Relaxed point defects in Nb2AlC (P63/mmc)

Each is one defect in a periodic cell, named by the atoms that it adds and removes. Nearby atoms may have rearranged, and its site needn't be the most stable one. Unless it was free, the lattice is the bulk crystal's, which may come from another functional.

One C vacancy (Al18C17Nb36), relaxed in r2SCAN:
71
Lattice="-9.3107 0 0 4.6553 -8.0633 0 0 0 13.9544" pbc="T T T"
C -3.105 -5.379 0
C 3.105 -5.379 0
C -4.655 -2.688 0.008
C -1.55 -2.685 0
C 1.55 -2.685 0
C -6.211 0 0
C -3.1 0 0
Nb -4.655 -4.496 1.234
Nb -6.221 -1.784 1.234
Nb -3.09 -1.784 1.234
Nb -3.106 -7.169 1.257
Nb 0 -7.16 1.251
Nb 3.106 -7.169 1.257
Nb -1.545 -4.483 1.251
Nb 1.545 -4.483 1.251
Nb 0 -1.789 1.257
Al -4.655 -6.285 3.495
Al -1.578 -6.286 3.478
Al 1.578 -6.286 3.478
Al -6.202 -3.58 3.489
Al -3.109 -3.58 3.489
Al 0 -3.554 3.478
Al -7.771 -0.889 3.495
Al -4.655 -0.902 3.489
Al -1.54 -0.889 3.495
Nb -3.103 -7.167 5.739
Nb 0 -7.17 5.735
Nb 3.103 -7.167 5.739
Nb -4.655 -4.477 5.746
Nb -1.554 -4.478 5.735
Nb 1.554 -4.478 5.735
Nb -6.205 -1.793 5.746
Nb -3.106 -1.793 5.746
Nb 0 -1.793 5.739
C -3.103 -5.374 6.977
C 0 -5.376 6.968
C 3.103 -5.374 6.977
C -4.655 -2.688 6.986
C -1.552 -2.689 6.977
C 1.552 -2.689 6.977
C -6.206 0 6.977
C -3.105 0 6.977
C 0 0 6.977
Nb -4.655 -6.271 8.215
Nb -1.549 -6.27 8.208
Nb 1.549 -6.27 8.208
Nb -6.209 -3.585 8.219
Nb -3.101 -3.585 8.219
Nb 0 -3.587 8.208
Nb -7.758 -0.896 8.215
Nb -4.655 -0.893 8.219
Nb -1.553 -0.896 8.215
Al -3.115 -7.174 10.459
Al 0 -7.161 10.466
Al 3.115 -7.174 10.459
Al -4.655 -4.509 10.477
Al -1.546 -4.483 10.466
Al 1.546 -4.483 10.466
Al -6.233 -1.777 10.477
Al -3.078 -1.777 10.477
Al 0 -1.778 10.459
Nb -4.655 -6.274 12.697
Nb -1.566 -6.28 12.72
Nb 1.566 -6.28 12.72
Nb -6.2 -3.58 12.703
Nb -3.11 -3.58 12.703
Nb 0 -3.568 12.72
Nb -7.761 -0.894 12.697
Nb -4.655 -0.904 12.703
Nb -1.549 -0.894 12.697
C 0 -5.376 13.946
